Relaxed crystal structures

K2CuF4 (Cmce), relaxed in PBE:
{"group": "Cmce", "cell": {"a": 12.86, "b": 5.992, "c": 5.992}, "sites": [["K", "8d", 0.3587, 0, 0], ["Cu", "4a", 0, 0, 0], ["F", "8d", 0.1532, 0, 0], ["F", "8f", 0, 0.2283, 0.2283]]}

KMnF4 (P21/c), relaxed in PBE:
{"group": "P2_1/c", "cell": {"a": 6.138, "b": 5.572, "c": 5.748, "beta": 101.81}, "sites": [["Mn", "2a", 0, 0, 0], ["K", "2d", 0.5, 0, 0.5], ["F", "4e", 0.0855, 0.2199, 0.251], ["F", "4e", 0.2904, -0.1021, 0.0511]]}

KMnF4 (P-1), relaxed in PBE:
{"group": "P-1", "cell": {"a": 7.26, "b": 7.257, "c": 7.615, "alpha": 109.09, "beta": 109.09, "gamma": 107.28}, "sites": [["K", "1a", 0, 0, 0], ["K", "1h", 0.5, 0.5, 0.5], ["K", "1b", 0, 0, 0.5], ["Mn", "1g", 0, 0.5, 0.5], ["Mn", "1f", 0.5, 0, 0.5], ["Mn", "1e", 0.5, 0.5, 0], ["F", "2i", 1.0276, 0.283, 0.3226], ["F", "2i", 0.2067, 0.4992, 0.7218], ["F", "2i", 0.2873, 0.0403, 0.3327], ["F", "2i", 0.7131, 0.2255, 0.505], ["F", "2i", 0.3069, 0.3157, 0.041], ["F", "2i", 0.5355, 0.737, 0.2268]]}

KMnF4 (I-4), relaxed in PBE:
{"group": "I-4", "cell": {"a": 5.955, "c": 17.572}, "sites": [["Mn", "2a", 0, 0, 0], ["Mn", "4e", 0, 0, 0.2472], ["K", "2b", 0, 0, 0.5], ["K", "4f", 0, 0.5, 0.1312], ["F", "4e", 0, 0, 0.1417], ["F", "4e", 0, 0, 0.3511], ["F", "8g", 0.2771, 0.1302, -0.0059], ["F", "8g", 0.2072, 0.2377, 0.2477]]}

K4Mn3F12 (I4/mmm), relaxed in PBE:
{"group": "I4/mmm", "cell": {"a": 8.278, "c": 8.675}, "sites": [["K", "8f", 0.25, 0.25, 0.25], ["Mn", "2a", 0, 0, 0], ["Mn", "4c", 0, 0.5, 0], ["F", "4d", 0, 0.5, 0.25], ["F", "4e", 0, 0, 0.217], ["F", "8i", 0.2591, 0, 0], ["F", "8j", 0.2219, 0.5, 0]]}

K2MnF6 (Fm-3m), relaxed in PBE:
{"group": "Fm-3m", "cell": {"a": 8.378}, "sites": [["Mn", "4a", 0, 0, 0], ["K", "8c", 0.25, 0.25, 0.25], ["F", "24e", 0.2182, 0, 0]]}
